Relaxed point defects in Sr2ErNbO6 (C2/m)

Each is one defect in a periodic cell, named by the atoms that it adds and removes. Nearby atoms may have rearranged, and its site needn't be the most stable one. Unless it was free, the lattice is the bulk crystal's, which may come from another functional.

O in place of one Sr atom (Er6Nb6O37Sr11, charge -3, atomic moments summing to 0.9 μB), loosely relaxed in r2SCAN:
60
Lattice="10.016 0 -0.0117 5.008 -8.7337 -0.0059 -3.283 0 -9.5667" pbc="T T T"
Er 6.675 -5.821 -9.503
Er 1.652 -2.826 -9.504
Er 1.839 -8.727 -9.423
O -0.978 -0.656 -9.018
O 8.627 -5.507 -8.655
O 3.697 -2.947 -8.69
O 10.82 -7.016 -8.471
Sr 3.302 -5.503 -8.393
Sr 8.403 -3.032 -8.283
O 6.177 -1.771 -8.279
Sr 3.341 -0.002 -8.342
O 6.171 -7.418 -8.093
O 5.872 -4.526 -7.973
O 1.004 -4.27 -7.951
O 1.302 -1.352 -8.032
O 3.253 -7.876 -7.855
Nb 9.995 -5.836 -7.151
Nb -0.049 -0.015 -7.188
Nb 5.045 -2.903 -7.123
O 8.832 -7.249 -6.387
O -0.878 -1.595 -6.302
O 3.968 -1.501 -6.296
O 3.774 -4.267 -6.203
O 8.814 -4.535 -6.103
Sr 6.617 -5.942 -5.969
Sr 1.664 -2.775 -5.998
O 4.473 -7.333 -5.802
O 11.265 -5.842 -5.648
O 6.247 -3.089 -5.572
O 1.426 -0.202 -5.642
Er 8.425 -8.732 -4.86
Er 3.266 -5.884 -4.808
Er 8.281 -2.884 -4.797
O 10.33 -2.987 -3.91
O 5.286 -5.549 -3.79
O 10.248 -8.494 -3.652
Sr 5.004 -8.708 -3.628
O 7.662 -7.129 -3.493
Sr 9.953 -5.705 -3.507
Sr 4.9 -3.05 -3.448
O 2.632 -4.41 -3.274
O 2.806 -1.566 -3.334
O 7.81 -1.364 -3.31
O 12.88 -7.312 -3.186
O 7.739 -4.318 -3.137
Nb 11.747 -8.711 -2.411
Nb 6.628 -5.808 -2.363
Nb 1.615 -2.908 -2.362
Sr 8.487 -8.624 -1.455
O 5.604 -7.321 -1.527
O 0.577 -1.46 -1.537
O 5.59 -1.462 -1.513
O 10.442 -4.241 -1.417
O 10.777 -7.311 -1.282
O 5.576 -4.542 -1.215
Sr 8.369 -2.722 -1.176
Sr 3.318 -5.864 -1.126
O 7.99 -6.04 -0.894
O 2.963 -3.08 -0.897
O 8.024 -0.164 -0.823

O in place of one Er atom (Er5Nb6O37Sr12, charge +1), loosely relaxed in r2SCAN:
60
Lattice="10.016 0 -0.0117 5.008 -8.7337 -0.0059 -3.283 0 -9.5667" pbc="T T T"
Er 6.781 -5.801 -9.556
Er 1.769 -2.934 -9.541
O 8.855 -6.139 -8.773
O 3.858 -2.591 -8.777
O -1.124 -0.004 -8.755
O 6.587 -0.016 -8.787
Sr 3.342 -6.201 -8.57
Sr 8.339 -2.526 -8.577
Sr 3.393 -0.006 -8.367
O 1.247 -4.736 -8.306
O 6.257 -4.008 -8.317
O 11.275 -7.62 -8.102
O 6.113 -7.276 -8.015
O 1.096 -1.482 -7.984
O 6.254 -1.095 -8.017
Nb 9.941 -5.691 -7.186
Nb 4.931 -3.05 -7.182
Nb 0.042 -0.005 -7.037
O 3.923 -4.489 -6.556
O 8.942 -4.257 -6.533
O 3.839 -7.353 -6.333
O 8.936 -7.172 -6.262
O -1.198 -1.361 -6.323
O 3.906 -1.594 -6.241
Sr 6.743 -5.803 -5.935
Sr 1.736 -2.957 -5.912
O 11.301 -5.851 -5.756
Sr 11.782 -8.701 -5.74
O 6.286 -2.912 -5.746
O 6.246 -8.724 -5.517
Er 3.349 -5.855 -4.808
Er 8.347 -2.871 -4.811
Er 3.328 -0.008 -4.783
O 5.343 -5.771 -3.93
O 0.327 -2.868 -3.913
O 5.278 0 -3.856
O 7.879 -4.528 -3.555
O 2.832 -4.172 -3.604
Sr 10.009 -5.951 -3.505
Sr 5.002 -2.794 -3.491
O 12.697 -7.317 -3.38
O 7.675 -1.423 -3.358
O 7.739 -7.242 -3.331
O 2.734 -1.462 -3.277
Sr -0.025 -0.032 -3.054
Nb 6.694 -5.79 -2.424
Nb 1.686 -2.941 -2.404
Nb 6.66 -0.004 -2.28
O 10.805 -4.526 -1.605
O 5.81 -4.216 -1.572
O 10.519 -7.373 -1.428
O 5.645 -7.021 -1.381
O 5.507 -1.35 -1.403
Sr 8.332 -8.712 -1.33
Sr 3.405 -5.799 -1.28
Sr 8.413 -2.99 -1.303
O 0.622 -1.737 -1.336
O 13.023 -8.71 -0.961
O 8.103 -5.706 -0.949
O 3.094 -3.063 -0.943

O in place of one Er atom (Er5Nb6O37Sr12, charge -1), loosely relaxed in r2SCAN:
60
Lattice="10.016 0 -0.0117 5.008 -8.7337 -0.0059 -3.283 0 -9.5667" pbc="T T T"
Er 1.724 -2.928 -9.559
Er 6.729 -5.813 -9.533
O 3.751 -2.843 -8.732
Sr 3.11 -6.353 -8.632
O 8.703 -5.828 -8.604
O -1.152 -0.037 -8.645
Sr 8.268 -2.586 -8.421
O 5.913 -1.237 -8.347
Sr 8.397 -8.537 -8.167
O 6.18 -4.122 -8.192
O 1.304 -4.517 -8.122
O 1.177 -1.388 -8.053
O 6.199 -7.225 -7.944
O 10.961 -7.236 -7.924
Nb 4.915 -2.949 -7.203
Nb 5.06 -8.683 -7.132
Nb 10.09 -5.733 -7.139
O 3.849 -7.27 -6.362
O 8.997 -4.152 -6.43
O 4.023 -1.369 -6.353
O -1.099 -1.277 -6.179
Sr 6.7 -0.029 -6.212
Sr 6.832 -5.629 -6.064
O 3.982 -4.198 -6.109
O 8.898 -6.999 -6.005
Sr 1.694 -2.878 -6.02
O 6.4 -2.67 -5.825
O 11.323 -5.633 -5.533
O 1.318 -0.076 -5.531
Er 3.344 -5.904 -4.76
Er 8.41 -2.86 -4.806
Er 3.334 -0.018 -4.761
O 10.475 -8.657 -3.975
O 5.44 -5.84 -4.01
O 0.412 -2.953 -3.919
Sr 5.025 -3.069 -3.605
Sr 9.939 -5.895 -3.523
O 7.821 -4.545 -3.546
O 2.977 -1.748 -3.492
O 12.914 -7.456 -3.269
Sr 0.033 -0.053 -3.31
O 7.762 -7.404 -3.158
O 2.92 -4.468 -3.185
O 7.857 -1.492 -3.098
Nb 6.622 -0.08 -2.455
Nb 6.652 -5.895 -2.431
Nb 1.741 -3.005 -2.414
O 1.069 -1.436 -1.599
O 5.468 -1.39 -1.56
O 5.845 -4.275 -1.549
O 10.568 -4.349 -1.524
O 10.872 -7.338 -1.361
O 5.512 -7.05 -1.433
Sr 8.291 -3.195 -1.28
Sr 3.2 -0.204 -1.226
Sr 3.296 -5.978 -1.139
O 8.052 -5.835 -0.924
O 3.014 -3.072 -0.793
O 7.966 -0.036 -0.592
O 9.083 -0.965 -0.222

O in place of one Er atom (Er5Nb6O37Sr12, charge -3), loosely relaxed in r2SCAN:
60
Lattice="10.016 0 -0.0117 5.008 -8.7337 -0.0059 -3.283 0 -9.5667" pbc="T T T"
Er 6.777 -5.865 -9.542
Er 1.769 -2.878 -9.532
O 6.232 -1.323 -9.093
O 8.821 -6.024 -8.797
O 3.832 -2.661 -8.747
O -1.043 -0.01 -8.681
Sr 3.16 -6.36 -8.536
Sr 8.26 -2.482 -8.425
Sr 4.135 -0.018 -8.449
O 1.226 -4.595 -8.295
O 6.222 -4.18 -8.212
O 6.237 -7.283 -7.953
O 1.109 -1.556 -7.915
O 11.067 -7.332 -7.81
O 6.065 -1.394 -7.62
Nb 10.053 -5.792 -7.225
Nb 5.146 -8.73 -7.132
Nb 4.944 -3.102 -7.146
O 3.807 -4.522 -6.574
O 8.931 -4.289 -6.458
O 3.937 -7.325 -6.296
O -1.148 -1.336 -6.212
O 8.899 -7.098 -6.136
O 3.868 -1.745 -6.083
Sr 6.785 -5.78 -5.989
Sr 1.679 -3.032 -6.022
Sr 11.871 -8.601 -5.882
O 1.298 -5.594 -5.643
O 6.251 -3.206 -5.601
O 1.226 -0.018 -5.439
Er 3.377 -5.793 -4.846
Er 8.363 -2.898 -4.828
Er 3.297 -0.02 -4.826
O 10.397 -3.123 -3.983
O 5.325 -0.049 -3.986
O 5.373 -5.882 -3.918
O 12.59 -7.293 -3.569
Sr 9.996 -5.846 -3.582
Sr 5.014 -2.765 -3.517
O 7.881 -4.496 -3.424
O 2.942 -4.238 -3.406
O 7.751 -7.262 -3.265
O 2.845 -1.514 -3.291
O 7.689 -1.449 -3.285
Sr 4.886 -8.56 -3.249
Nb 11.598 -8.68 -2.388
Nb 6.714 -5.779 -2.376
Nb 1.694 -2.91 -2.435
O 0.6 -1.547 -1.719
O 10.376 -7.324 -1.579
O 5.68 -4.232 -1.592
O 10.737 -4.409 -1.505
O 5.627 -7.018 -1.367
O 5.527 -1.304 -1.414
Sr 3.429 -5.753 -1.275
Sr 3.234 -0.032 -1.3
O 12.994 -8.309 -1.178
Sr 8.515 -2.924 -1.229
O 3.009 -2.882 -0.856
O 8.017 -5.706 -0.841

O in place of one Er atom (Er5Nb6O37Sr12, charge -2, atomic moments summing to 0.9 μB), loosely relaxed in r2SCAN:
60
Lattice="10.016 0 -0.0117 5.008 -8.7337 -0.0059 -3.283 0 -9.5667" pbc="T T T"
Er 6.713 -5.854 -9.554
Er 1.805 -2.925 -9.533
O 6.225 -1.075 -9.194
O 3.882 -2.606 -8.792
O 8.754 -5.921 -8.722
O -1.038 -0.076 -8.699
Sr 3.039 -6.502 -8.618
Sr 8.401 -2.623 -8.404
Sr 8.697 -8.63 -8.339
O 1.27 -4.649 -8.288
O 6.215 -4.126 -8.221
O 6.334 -7.352 -7.962
O 1.136 -1.566 -7.934
O 6.216 -1.346 -7.851
O 10.922 -7.393 -7.773
Nb 10.06 -5.779 -7.183
Nb 4.936 -3.019 -7.177
Nb 0.118 -0.002 -7.132
O 8.974 -4.212 -6.467
O 3.938 -7.289 -6.376
O 3.845 -4.356 -6.418
O 3.968 -1.494 -6.288
O -1.139 -1.318 -6.205
O 8.851 -6.993 -6.03
Sr 6.791 -5.687 -6.043
Sr 1.694 -2.95 -5.96
Sr 11.831 -8.67 -5.883
O 6.295 -2.959 -5.689
O 1.315 -5.593 -5.62
O 1.24 -0.097 -5.464
Er 8.316 -8.721 -4.799
Er 3.378 -5.834 -4.831
Er 8.384 -2.889 -4.817
O 5.408 -5.831 -3.988
O 5.327 -0.021 -3.953
O 10.392 -3.053 -3.934
Sr 9.967 -5.9 -3.586
O 12.684 -7.371 -3.516
O 7.865 -4.528 -3.469
Sr 5.036 -2.839 -3.516
O 2.855 -1.616 -3.391
O 2.931 -4.331 -3.342
Sr 4.949 -8.653 -3.247
O 7.716 -7.335 -3.199
O 7.733 -1.47 -3.238
Nb 11.624 -8.715 -2.352
Nb 6.684 -5.809 -2.4
Nb 1.72 -2.969 -2.415
O 5.714 -4.249 -1.596
O 0.718 -1.56 -1.607
O 10.41 -7.33 -1.547
O 10.691 -4.426 -1.517
O 5.536 -7.024 -1.423
O 5.513 -1.351 -1.438
Sr 8.509 -2.943 -1.279
Sr 3.26 -0.129 -1.307
Sr 3.361 -5.824 -1.246
O 12.915 -8.394 -1.016
O 3.053 -2.947 -0.86
O 7.964 -5.736 -0.831

O in place of one Nb atom (Er6Nb5O37Sr12, charge +1, atomic moments summing to 1.8 μB), loosely relaxed in r2SCAN:
60
Lattice="10.016 0 -0.0117 5.008 -8.7337 -0.0059 -3.283 0 -9.5667" pbc="T T T"
O 8.639 -5.85 -8.857
O 3.721 -8.625 -8.705
O 3.736 -2.983 -8.704
Sr 8.409 -8.33 -8.31
Sr 3.241 -5.713 -8.275
Sr 8.557 -3.368 -8.302
O 1.3 -1.18 -8.293
O 6.269 -1.586 -8.185
O 6.056 -7.237 -8.07
O 6.129 -4.294 -8.112
O 1.068 -4.156 -8.046
O 11.179 -7.376 -7.867
Nb 5.076 -2.832 -7.26
Nb 0.05 -0.026 -7.26
O 10.714 -6.276 -7.085
O -0.848 -1.67 -6.414
O 4.127 -1.26 -6.372
O 3.951 -4.246 -6.198
O 4.025 -7.468 -6.106
Sr 6.361 -5.759 -6.117
Sr 1.795 -2.661 -6.108
Sr 6.866 -0.256 -5.973
O 11.437 -6.246 -5.877
O 8.692 -6.478 -5.779
O 8.779 -5.096 -5.732
O 6.406 -2.931 -5.696
O 1.444 -0.023 -5.726
Er 3.368 -5.827 -4.757
Er 8.384 -8.686 -4.731
Er 8.398 -2.946 -4.74
O 10.433 -8.578 -4.002
O 0.439 -3.03 -4.039
O 5.339 -5.821 -3.904
Sr 5.021 -8.585 -3.619
Sr 4.989 -3.024 -3.605
Sr 10.017 -5.847 -3.546
O 7.858 -1.298 -3.503
O 2.829 -1.552 -3.45
O 2.742 -4.351 -3.293
O 7.733 -7.266 -3.189
O 12.76 -7.247 -3.248
O 7.737 -4.35 -3.21
Nb 11.684 -8.71 -2.422
Nb 1.655 -2.915 -2.438
Nb 6.657 -5.798 -2.319
O 5.616 -1.508 -1.699
O 0.561 -1.401 -1.66
O 10.5 -7.423 -1.477
O 5.478 -4.419 -1.48
O 10.524 -4.243 -1.523
O 5.481 -7.156 -1.41
Sr 8.359 -2.837 -1.257
Sr 3.338 -5.776 -1.21
Sr 3.364 -0.103 -1.245
O 2.935 -2.802 -0.898
O 7.943 -0.075 -0.852
O 7.866 -5.74 -0.785
Er 5.023 -2.83 -0.074
Er 0.024 -0.066 -0.079
Er 9.955 -5.809 -0.043

O in place of one Nb atom (Er6Nb5O37Sr12, charge +3, atomic moments summing to 1.7 μB), loosely relaxed in r2SCAN:
60
Lattice="10.016 0 -0.0117 5.008 -8.7337 -0.0059 -3.283 0 -9.5667" pbc="T T T"
O 8.779 -6.338 -8.949
O 3.731 -2.989 -8.695
O -1.333 -0.017 -8.666
Sr 8.278 -2.705 -8.512
Sr 3.284 -0.051 -8.454
Sr 3.539 -5.826 -8.328
O 1.142 -1.421 -8.159
O 5.991 -7.294 -8.118
O 1.161 -4.674 -8.064
O 6.255 -4.224 -8.123
O 6.097 -1.405 -8.109
O 11.369 -7.046 -7.802
O 10.796 -5.815 -7.247
Nb 5.058 -2.848 -7.205
Nb 0.03 -0.056 -7.184
O -0.964 -1.628 -6.366
O 4.064 -4.333 -6.262
O 3.994 -1.382 -6.315
O 3.954 -7.461 -6.139
Sr 6.385 -5.805 -6.101
O 1.383 -5.606 -5.954
Sr 1.795 -2.792 -6.004
Sr 6.829 -0.2 -5.95
O 8.775 -6.502 -5.764
O 8.754 -5.156 -5.744
O 6.365 -2.873 -5.672
O 1.381 -0.021 -5.7
Er 3.388 -5.833 -4.786
Er 8.353 -2.952 -4.765
Er 8.35 -8.719 -4.729
O 10.385 -8.586 -3.952
O 5.33 -5.792 -3.899
O 0.358 -2.804 -3.936
Sr 5.004 -8.688 -3.553
Sr 4.983 -2.947 -3.566
Sr 10.033 -5.85 -3.482
O 7.749 -1.368 -3.476
O 2.64 -4.306 -3.447
O 7.718 -7.265 -3.258
O 12.747 -7.281 -3.302
O 7.802 -4.408 -3.256
O 2.821 -1.504 -3.345
Nb 11.697 -8.728 -2.43
Nb 6.685 -5.81 -2.378
Nb 1.655 -2.891 -2.43
O 5.497 -7.148 -1.453
O 5.589 -4.395 -1.504
O 10.569 -4.273 -1.506
O 5.558 -1.426 -1.519
O 10.646 -7.364 -1.403
Sr 3.374 -5.708 -1.364
O 0.656 -1.452 -1.411
Sr 8.365 -2.849 -1.271
Sr 8.365 -8.726 -1.226
O 7.997 -5.863 -0.883
O 2.996 -3.019 -0.918
O 7.999 -0.179 -0.941
Er 5.022 -2.901 -0.078
Er 4.969 -8.662 -0.043
Er 9.986 -5.785 -0.02

O in place of one Nb atom (Er6Nb5O37Sr12, charge -1, atomic moments summing to 1.9 μB), loosely relaxed in r2SCAN:
60
Lattice="10.016 0 -0.0117 5.008 -8.7337 -0.0059 -3.283 0 -9.5667" pbc="T T T"
O 8.628 -5.831 -8.895
O 3.784 -8.703 -8.697
O 3.772 -2.968 -8.703
Sr 8.566 -8.381 -8.284
O 0.986 -4.223 -8.252
Sr 8.521 -3.26 -8.325
O 6.344 -1.759 -8.263
O 1.337 -1.238 -8.188
O 11.032 -7.551 -8.123
Sr 2.845 -5.89 -8.074
O 6.174 -7.297 -8.046
O 6.173 -4.395 -8.02
Nb 5.092 -2.915 -7.249
Nb 0.104 -0.039 -7.23
O 9.502 -5.822 -6.572
O -0.827 -1.632 -6.371
O 4.197 -1.299 -6.385
Sr 1.672 -3.014 -6.167
Sr 6.739 -0.118 -6.156
O 3.962 -7.437 -6.149
O 8.798 -6.947 -6.05
Sr 6.489 -5.846 -6.059
O 8.797 -4.667 -6.117
O 4.018 -4.24 -6.136
O 6.429 -2.889 -5.666
O 6.412 -8.681 -5.649
O 1.508 -5.647 -5.624
Er 3.389 -0.04 -4.752
Er 3.382 -5.841 -4.707
Er 8.395 -2.894 -4.745
O 10.473 -8.532 -4.032
O 0.444 -3.106 -4.003
O 5.409 -5.845 -3.89
Sr 5.006 -8.6 -3.587
Sr 10.035 -5.831 -3.627
Sr 4.999 -3.035 -3.615
O 2.86 -1.605 -3.441
O 7.859 -1.313 -3.438
O 7.804 -7.274 -3.199
O 12.841 -7.259 -3.164
O 2.838 -4.376 -3.171
O 7.833 -4.409 -3.219
Nb 11.685 -8.701 -2.422
Nb 1.674 -2.944 -2.419
Nb 6.715 -5.826 -2.312
O 5.551 -1.46 -1.727
O 0.575 -1.434 -1.726
O 10.519 -7.383 -1.46
O 5.53 -7.205 -1.461
O 5.556 -4.393 -1.531
O 10.534 -4.256 -1.442
Sr 8.383 -2.803 -1.262
Sr 3.359 -0.119 -1.259
Sr 3.47 -5.783 -1.132
O 2.94 -2.721 -0.882
O 7.939 -0.194 -0.878
O 7.807 -5.816 -0.68
Er 5.043 -2.84 -0.054
Er 9.833 -5.831 -0.02
Er 10.044 -0.081 -0.037

O in place of one Nb atom (Er6Nb5O37Sr12, charge -3), loosely relaxed in r2SCAN:
60
Lattice="10.016 0 -0.0117 5.008 -8.7337 -0.0059 -3.283 0 -9.5667" pbc="T T T"
O 8.568 -5.875 -9.001
O 3.764 -8.7 -8.679
O 3.794 -2.908 -8.74
Sr 8.599 -8.231 -8.299
O 1.043 -4.164 -8.263
Sr 8.603 -3.486 -8.291
O 6.375 -1.768 -8.293
O 1.351 -1.171 -8.282
O 11.045 -7.611 -8.066
O 6.16 -4.373 -8.085
O 6.098 -7.275 -8.034
Sr 2.699 -5.882 -7.932
Nb 5.104 -2.897 -7.293
Nb 0.118 -0.062 -7.239
O -0.814 -1.7 -6.425
O 4.209 -1.319 -6.377
Sr 1.701 -3.008 -6.156
Sr 6.8 -0.236 -6.18
O 3.97 -7.5 -6.071
O 8.453 -7.056 -6.129
O 9.449 -5.96 -6.146
Sr 6.398 -5.776 -6.111
O 4.136 -4.25 -6.143
O 8.687 -4.712 -6.048
O 6.461 -2.852 -5.686
O 1.645 -5.409 -5.604
O 1.384 -0.097 -5.636
Er 8.42 -2.911 -4.759
Er 3.397 -0.047 -4.752
Er 3.388 -5.844 -4.681
O 10.506 -8.47 -4.123
O 0.466 -3.051 -4.007
O 5.465 -5.801 -3.884
Sr 10.129 -5.776 -3.71
Sr 5.006 -8.565 -3.589
Sr 5.019 -3.083 -3.647
O 7.869 -1.28 -3.481
O 2.902 -1.621 -3.406
O 7.794 -7.306 -3.173
O 7.872 -4.382 -3.17
O 12.818 -7.223 -3.129
O 2.86 -4.366 -3.118
Nb 11.656 -8.692 -2.447
Nb 1.689 -2.931 -2.409
Nb 6.749 -5.821 -2.288
O 5.543 -1.473 -1.816
O 0.591 -1.399 -1.736
O 10.432 -7.444 -1.525
O 5.501 -7.206 -1.474
O 5.562 -4.366 -1.549
O 10.494 -4.223 -1.5
Sr 8.413 -2.772 -1.279
Sr 3.338 -0.133 -1.233
Sr 3.466 -5.766 -1.077
O 7.932 -0.186 -0.909
O 2.929 -2.716 -0.847
O 7.752 -5.842 -0.648
Er 9.883 -5.84 -0.057
Er 5.069 -2.823 -0.075
Er 0.04 -0.069 -0.019

O in place of one Nb atom (Er6Nb5O37Sr12, charge -5), loosely relaxed in r2SCAN:
60
Lattice="10.016 0 -0.0117 5.008 -8.7337 -0.0059 -3.283 0 -9.5667" pbc="T T T"
O 8.567 -5.911 -8.953
O 3.819 -2.956 -8.761
O 3.753 -8.685 -8.661
O 11.201 -7.165 -8.51
Sr 8.713 -8.256 -8.355
O 1.382 -0.959 -8.438
Sr 3.09 -5.751 -8.169
O 6.308 -4.04 -8.238
O 1.21 -4.117 -8.137
Sr 8.845 -3.67 -8.134
O 5.87 -1.184 -7.953
O 5.829 -7.04 -7.94
Nb 5.067 -2.802 -7.234
Nb 0.137 -0.036 -7.176
O -0.885 -1.685 -6.613
O 7.982 -7.353 -6.3
O 4.176 -4.433 -6.307
Sr 11.65 -8.278 -6.215
Sr 6.592 -5.461 -6.114
O 3.841 -1.724 -6.082
O 9.432 -7.355 -6.028
Sr 1.735 -3.151 -6.019
O 4.002 -7.614 -5.932
O 8.789 -4.53 -5.893
O 1.665 -5.812 -5.662
O 6.353 -2.857 -5.672
O 1.255 -0.438 -5.584
Er 8.393 -2.759 -4.902
Er 3.317 -0.06 -4.754
Er 3.462 -5.83 -4.7
Sr 9.893 -5.67 -4.1
O 0.416 -2.943 -3.961
O 5.47 -0.07 -3.98
O 5.527 -5.881 -3.948
Sr 5.022 -2.852 -3.612
Sr 5.008 -8.669 -3.549
O 2.902 -4.157 -3.399
O 7.938 -1.226 -3.411
O 7.962 -7.155 -3.237
O 7.701 -4.241 -3.229
O 2.792 -1.428 -3.155
O 12.81 -7.168 -3.103
Nb 11.689 -8.663 -2.434
Nb 6.762 -5.781 -2.379
Nb 1.676 -2.969 -2.372
O 5.767 -1.565 -1.7
O 5.706 -7.333 -1.586
O 10.535 -4.366 -1.635
O 0.519 -1.548 -1.578
O 5.486 -4.455 -1.505
O 10.466 -7.537 -1.358
Sr 8.354 -2.786 -1.351
Sr 3.352 -0.064 -1.17
Sr 3.562 -5.922 -0.959
O 8.033 -0.121 -0.93
O 2.951 -2.877 -0.82
O 7.825 -5.696 -0.735
Er 9.903 -5.793 -0.051
Er 5.08 -2.797 -0.036
Er 0.097 -0.065 -0.005

O in place of one Nb atom (Er6Nb5O37Sr12, charge +2, atomic moments summing to 2.7 μB), loosely relaxed in r2SCAN:
60
Lattice="10.016 0 -0.0117 5.008 -8.7337 -0.0059 -3.283 0 -9.5667" pbc="T T T"
O 8.698 -5.813 -8.77
O 3.729 -8.658 -8.709
O 3.713 -2.959 -8.681
Sr 8.368 -8.502 -8.358
Sr 8.456 -3.161 -8.375
Sr 3.238 -5.735 -8.313
O 1.265 -1.227 -8.263
O 0.962 -4.267 -8.159
O 6.257 -1.579 -8.188
O 6.11 -7.264 -8.088
O 6.118 -4.286 -8.119
O 11.173 -7.361 -7.851
Nb 5.066 -2.831 -7.243
Nb 0.046 -0.017 -7.246
O 10.711 -6.282 -7.069
O -0.868 -1.649 -6.401
O 4.133 -1.25 -6.373
O 3.942 -4.248 -6.21
O 4.027 -7.423 -6.142
Sr 6.352 -5.759 -6.132
Sr 1.773 -2.7 -6.14
Sr 6.866 -0.258 -5.962
O 11.424 -6.233 -5.877
O 8.788 -5.136 -5.754
O 8.679 -6.48 -5.71
O 6.398 -2.944 -5.689
O 1.424 -0.03 -5.723
Er 3.378 -5.816 -4.758
Er 8.37 -8.7 -4.728
Er 8.394 -2.94 -4.739
O 0.437 -3.056 -4.05
O 10.423 -8.578 -3.967
O 5.349 -5.838 -3.894
Sr 5.027 -8.595 -3.608
Sr 4.974 -2.982 -3.594
Sr 10.035 -5.842 -3.506
O 2.821 -1.553 -3.451
O 7.849 -1.311 -3.487
O 12.781 -7.259 -3.268
O 2.743 -4.36 -3.289
O 7.728 -7.282 -3.177
O 7.785 -4.393 -3.234
Nb 1.653 -2.904 -2.461
Nb 11.705 -8.707 -2.418
Nb 6.665 -5.8 -2.349
O 0.562 -1.407 -1.65
O 5.626 -1.472 -1.649
O 5.532 -4.391 -1.515
O 10.554 -4.235 -1.486
O 10.579 -7.376 -1.428
O 5.506 -7.117 -1.366
Sr 3.37 -5.747 -1.243
Sr 8.34 -2.844 -1.25
Sr 3.387 -0.097 -1.239
O 2.945 -2.786 -0.932
O 7.969 -0.068 -0.859
O 7.917 -5.734 -0.792
Er 5.001 -2.856 -0.071
Er 0.028 -0.06 -0.085
Er 9.911 -5.79 -0.043

O in place of one Nb atom (Er6Nb5O37Sr12, charge -2, atomic moments summing to 1 μB), loosely relaxed in r2SCAN:
60
Lattice="10.016 0 -0.0117 5.008 -8.7337 -0.0059 -3.283 0 -9.5667" pbc="T T T"
O 8.546 -5.849 -8.924
O 3.786 -8.706 -8.705
O 3.79 -2.953 -8.723
Sr 8.583 -8.269 -8.276
Sr 8.555 -3.392 -8.314
O 6.371 -1.781 -8.276
O 1.055 -4.19 -8.22
O 1.356 -1.205 -8.21
O 11.073 -7.564 -8.105
O 6.137 -7.283 -8.031
Sr 2.83 -5.88 -8.037
O 6.145 -4.407 -8.011
Nb 5.096 -2.912 -7.267
Nb 0.103 -0.042 -7.243
O 9.537 -5.825 -6.554
O -0.817 -1.646 -6.382
O 4.203 -1.291 -6.395
Sr 1.687 -2.997 -6.167
Sr 6.76 -0.147 -6.163
O 3.952 -7.461 -6.125
Sr 6.511 -5.847 -6.065
O 8.83 -4.682 -6.085
O 4.015 -4.22 -6.125
O 8.83 -6.94 -6.028
O 6.424 -8.688 -5.656
O 6.44 -2.883 -5.672
O 1.518 -5.632 -5.59
Er 3.395 -0.048 -4.753
Er 3.378 -5.841 -4.688
Er 8.4 -2.888 -4.745
O 10.488 -8.537 -4.065
O 0.453 -3.092 -4.017
O 5.418 -5.841 -3.908
Sr 5.004 -8.577 -3.594
Sr 10.02 -5.832 -3.646
Sr 4.999 -3.061 -3.624
O 7.877 -1.298 -3.453
O 2.878 -1.617 -3.45
O 7.789 -7.284 -3.2
O 7.82 -4.398 -3.217
O 12.836 -7.25 -3.142
O 2.84 -4.38 -3.141
Nb 11.666 -8.694 -2.424
Nb 1.665 -2.95 -2.414
Nb 6.699 -5.826 -2.29
O 5.562 -1.479 -1.764
O 0.59 -1.41 -1.747
O 10.446 -7.418 -1.515
O 5.503 -7.212 -1.469
O 5.528 -4.391 -1.537
O 10.479 -4.227 -1.482
Sr 8.376 -2.786 -1.276
Sr 3.342 -0.135 -1.266
Sr 3.426 -5.793 -1.046
O 2.928 -2.726 -0.866
O 7.924 -0.184 -0.871
O 7.763 -5.816 -0.676
Er 9.876 -5.837 -0.032
Er 5.048 -2.837 -0.046
Er 10.043 -0.086 -0.032

O in place of one Nb atom (Er6Nb5O37Sr12, charge -4, atomic moments summing to 1 μB), loosely relaxed in r2SCAN:
60
Lattice="10.016 0 -0.0117 5.008 -8.7337 -0.0059 -3.283 0 -9.5667" pbc="T T T"
O 8.554 -5.922 -8.941
O 3.806 -2.943 -8.772
O 3.735 -8.6 -8.631
O 11.167 -7.192 -8.487
O 1.334 -0.984 -8.458
Sr 8.63 -8.342 -8.429
Sr 3.046 -5.775 -8.179
O 6.302 -4.069 -8.223
O 1.213 -4.107 -8.097
Sr 8.84 -3.678 -8.104
O 5.896 -1.245 -8
O 5.949 -7.067 -7.92
Nb 5.052 -2.828 -7.245
Nb 0.138 -0.003 -7.195
O -0.859 -1.65 -6.561
O 8.253 -7.241 -6.353
O 4.133 -4.432 -6.316
Sr 11.734 -8.477 -6.218
Sr 6.611 -5.504 -6.085
O 3.852 -1.671 -6.119
O 3.996 -7.583 -5.96
Sr 1.736 -3.085 -6.009
O 9.599 -7.295 -5.932
O 8.814 -4.543 -5.846
O 1.605 -5.882 -5.683
O 6.35 -2.858 -5.683
O 1.341 -0.289 -5.625
Er 8.385 -2.774 -4.874
Er 3.449 -5.834 -4.72
Er 3.338 -0.055 -4.714
O 0.406 -2.861 -3.954
O 5.459 -0.123 -3.994
O 5.462 -5.847 -3.942
Sr 9.917 -5.628 -3.947
Sr 5.021 -8.698 -3.565
Sr 5.02 -2.875 -3.609
O 2.851 -4.138 -3.47
O 7.934 -1.198 -3.438
O 7.937 -7.118 -3.293
O 7.677 -4.234 -3.197
O 2.788 -1.401 -3.15
O 12.744 -7.144 -3.134
Nb 11.681 -8.671 -2.45
Nb 6.725 -5.779 -2.361
Nb 1.671 -2.961 -2.366
O 10.518 -4.384 -1.678
O 5.785 -1.58 -1.694
O 5.682 -7.349 -1.616
O 0.531 -1.559 -1.552
O 5.472 -4.488 -1.472
O 10.455 -7.542 -1.37
Sr 8.346 -2.746 -1.341
Sr 3.318 -0.011 -1.163
Sr 3.524 -5.95 -0.96
O 8.034 -0.103 -0.96
O 2.94 -2.934 -0.831
O 7.813 -5.81 -0.739
Er 9.906 -5.781 -0.052
Er 5.058 -2.818 -0.039
Er 0.08 -0.052 -0.01
